Relaxed surfaces of CaZrO3 (Pnma)

Miller indices refer to the conventional cell with roughly a = 5.8 Å, b = 8.0 Å, c = 5.6 Å. A slab's termination, or an adsorbate's site, needn't be the most stable one. Unless it was free, the lattice is the bulk crystal's, which may come from another functional.

A (140) slab (24 Ca, 72 O and 24 Zr atoms), relaxed in r2SCAN:
120
Lattice="5.5786 0 0 0 24.4333 0 0 0 25.6951" pbc="T T F"
O 5.016 2.574 7.384
O 0.747 14.879 7.408
O 1.561 5.686 7.464
O 3.614 17.281 7.578
O 5.094 10.585 7.744
O 0.56 22.771 7.72
Zr 0.125 4.289 7.86
Ca 2.672 22.16 7.852
Ca 2.91 10.7 8.012
Zr 5.411 16.485 8.006
Ca 0.057 0.584 8.35
O 4.171 20.416 8.33
O 4.131 5.218 8.587
O 1.848 8.696 8.633
O 3.257 12.908 8.597
Ca 5.532 12.973 8.644
O 2.205 1.046 8.741
Zr 2.72 6.82 8.664
Ca 2.627 15.099 8.732
Zr 2.903 18.874 8.73
O 1.081 17.791 8.764
Ca 3.064 3.086 9.323
Zr 0.047 9.563 9.329
O 1.62 20.487 9.304
Zr 5.527 21.79 9.341
O 4.436 7.849 9.379
O 3.879 23.052 9.47
O 4.755 15.515 9.571
O 0.807 3.815 9.659
O 1.16 11.317 9.812
O 4.536 1.404 10.328
O 3.919 10.603 10.288
Zr 2.777 0.14 10.411
O 1.173 23.21 10.437
O 2.128 6.448 10.497
O 1.581 14.113 10.491
O 3.508 18.3 10.462
Ca 5.425 6.007 10.562
Zr 2.771 12.378 10.565
Ca 0.181 18.739 10.769
Ca 2.905 8.725 11.249
O 3.954 4.131 11.327
O 5.021 20.913 11.287
Zr 0.049 2.796 11.435
O 4.455 13.283 11.358
O 1.697 1.563 11.541
O 0.592 9.099 11.485
Zr 0.011 15.046 11.496
Ca 2.719 21.44 11.486
O 1.045 16.85 11.73
Ca 5.508 11.374 12.166
O 3.437 23.675 12.289
Ca 0.116 24.109 12.315
Zr 2.788 5.488 12.427
O 4.333 6.886 12.353
O 3.951 15.982 12.431
Zr 2.805 17.666 12.421
O 1.101 4.279 12.48
O 2.156 11.929 12.527
O 1.695 19.532 12.472
O 4.945 1.896 13.168
O 3.891 9.546 13.215
O 4.485 18.726 13.223
O 1.544 6.938 13.342
Zr 5.577 8.336 13.269
Zr 0.016 20.592 13.274
O 1.162 22.276 13.264
Ca 2.906 14.149 13.38
O 0.648 14.583 13.406
Ca 2.719 2.451 13.529
O 3.834 21.408 13.965
O 3.381 4.726 14.21
O 4.486 12.262 14.154
Ca 5.509 16.818 14.21
Zr 2.8 23.212 14.199
O 1.666 0.542 14.338
Zr 2.838 11.028 14.26
Ca 0.116 5.1 14.446
O 1.165 9.693 14.368
O 2.232 17.345 14.408
Ca 2.97 19.519 14.926
Zr 5.56 1.447 15.131
Ca 2.636 7.818 15.133
O 4.917 7.377 15.198
O 0.719 19.958 15.233
O 4.371 24.145 15.204
Zr 5.567 13.685 15.284
O 3.962 15.048 15.258
O 1.13 3.222 15.407
O 1.747 12.421 15.367
O 3.949 2.508 15.883
O 3.596 10.01 16.036
O 1.965 22.743 16.124
O 1.09 15.206 16.225
O 1.647 5.976 16.317
Zr 2.837 4.261 16.366
Ca 0.274 10.739 16.373
Zr 2.737 16.468 16.354
O 4.409 17.771 16.392
O 3.87 20.467 16.931
Zr 5.51 7.004 17.031
O 4.994 12.778 16.954
Zr 0.113 19.384 16.966
Ca 5.416 23.159 16.963
O 0.468 0.917 17.099
Ca 2.743 0.852 17.051
O 4.637 5.128 17.062
O 1.341 8.607 17.108
Ca 2.846 13.241 17.346
O 1.382 17.842 17.365
Ca 0.121 3.124 17.683
Zr 2.622 21.773 17.689
Zr 2.914 9.535 17.835
Ca 5.461 16.098 17.843
O 2.305 3.24 17.951
O 3.349 15.487 17.975
O 0.825 20.977 18.117
O 4.35 8.139 18.231
O 2.227 11.251 18.311
O 3.536 23.379 18.287

A (120) slab (16 Ca, 48 O and 16 Zr atoms), relaxed in r2SCAN:
80
Lattice="5.5786 0 0 0 14.0498 0 0 0 27.7573" pbc="T T F"
O 5.205 1.174 7.131
O 0.635 8.346 7.11
Ca 5.489 13.193 7.851
Ca 0.151 6.355 8.042
O 3.646 5.729 8.075
O 4.236 11.112 8.155
Zr 5.462 2.594 8.341
Zr 5.534 9.568 8.343
O 2.062 13.205 8.39
O 1.061 4.239 8.455
O 3.767 2.981 9.276
O 1.421 10.37 9.44
Zr 2.794 4.844 9.506
O 4.887 8.191 9.622
Zr 2.885 11.892 9.572
Ca 2.781 0.943 9.746
O 0.593 1.606 9.944
O 4.465 13.234 9.968
O 1.586 6.503 10.212
Ca 2.71 8.489 10.16
O 4.372 5.499 10.881
O 1.697 12.992 11.115
O 3.51 10.524 11.253
Ca 5.46 3.49 11.39
Zr 5.552 7.095 11.392
Zr 0.008 0.133 11.459
O 2.133 3.847 11.541
Ca 0.206 10.943 11.608
O 3.868 1.303 11.788
O 1.149 8.842 12.018
O 3.862 7.889 12.374
O 1.071 1.303 12.807
Ca 2.851 5.758 12.815
O 5.01 12.826 12.905
Zr 2.725 2.559 13.007
Zr 2.858 9.602 13.027
O 0.573 6.219 13.136
Ca 2.769 13.346 13.221
O 4.391 3.765 13.375
O 1.73 11.267 13.631
O 4.519 10.234 14.126
O 1.602 3.686 14.383
Ca 5.558 8.155 14.536
O 3.363 1.233 14.621
Zr 5.515 4.892 14.75
Zr 0.069 11.899 14.731
Ca 0.062 1.693 14.942
O 2.221 8.675 14.852
O 3.86 6.148 14.95
O 1.072 13.612 15.383
O 3.939 12.659 15.74
O 1.079 6.149 15.969
Ca 2.995 10.558 16.149
O 4.923 3.605 16.216
Zr 2.797 7.318 16.299
Zr 2.763 0.356 16.365
Ca 2.671 3.961 16.367
O 0.72 10.978 16.504
O 4.486 8.51 16.642
O 1.583 1.952 16.876
O 4.375 0.948 17.545
Ca 5.5 13.013 17.597
O 3.382 5.845 17.814
O 1.676 8.267 17.789
Ca 5.571 6.508 18.011
O 2.098 13.311 18.136
Zr 0.096 9.609 18.185
Zr 0.005 2.608 18.252
O 4.21 11.131 18.317
O 0.978 4.471 18.482
O 3.85 3.212 19.302
Zr 2.673 4.858 19.416
O 4.852 8.297 19.368
Zr 2.745 11.933 19.414
O 1.446 10.389 19.602
Ca 2.941 1.096 19.716
O 0.857 1.723 19.683
Ca 2.7 8.308 19.906
O 2.416 6.277 20.626
O 3.424 13.155 20.647

A (111) slab (12 Ca, 36 O and 12 Zr atoms), relaxed in r2SCAN with the first 23 atoms held:
60
Lattice="8.0262 0 0 3.8774 8.9603 0 0 0 26.2428" pbc="T T F"
O 7.571 7.042 11.097
O 2.275 0.586 11.594
O 7.819 4.057 11.56
Zr 4.149 8.952 11.756
Zr 8.162 8.952 11.756
O 10.172 8.358 11.917
O 4.627 4.888 11.952
O 4.876 1.902 12.415
Ca 10.504 6.195 12.788
Ca 6.384 6.146 12.887
O 2.275 3.347 12.977
O 8.052 1.515 13.189
O 4.627 7.649 13.334
Zr 4.285 3.574 13.549
Zr 8.298 3.574 13.549
O 7.819 8.461 13.764
O 8.543 5.634 13.909
O 6.294 3.801 14.122
Ca 2.185 1.003 14.211
Ca 6.091 0.954 14.31
O 3.693 5.247 14.683
O 3.942 2.261 15.146
O 10.301 7.751 15.181
O 6.159 1.875 7.688
O 4.015 8.598 7.922
O 2.342 1.305 8.06
Zr 8.158 1.564 8.149
Zr 4.255 1.815 8.346
O 8.333 6.93 8.428
O 8.509 3.556 8.875
Ca 6.158 7.902 8.914
Ca 10.245 7.93 9.203
O 6.039 5.371 9.267
O 4.011 3.321 9.575
Zr 8.109 5.452 9.662
O 4.729 0.59 9.768
O 7.846 1.256 10.147
Zr 4.229 5.373 10.092
O 10.207 5.564 10.282
O 4.355 7.378 10.38
Ca 6.222 2.783 10.692
Ca 1.817 2.865 10.672
Zr 4.265 7.091 15.323
Zr 8.319 7.102 15.445
O 8.644 3.116 15.603
O 6.291 6.574 15.606
O 1.11 0.096 15.95
Ca 6.707 4.387 16.335
O 6.457 1.493 16.766
Ca 2.65 4.585 16.771
O 8.753 5.854 16.929
Zr 8.565 1.594 17.114
Zr 4.341 1.914 17.057
O 8.05 8.68 17.064
O 3.906 6.668 17.253
O 4.858 3.737 17.454
O 2.405 2.285 17.663
Ca 10.331 8.174 17.69
Ca 5.867 7.868 17.805
O 0.326 0.268 18.554
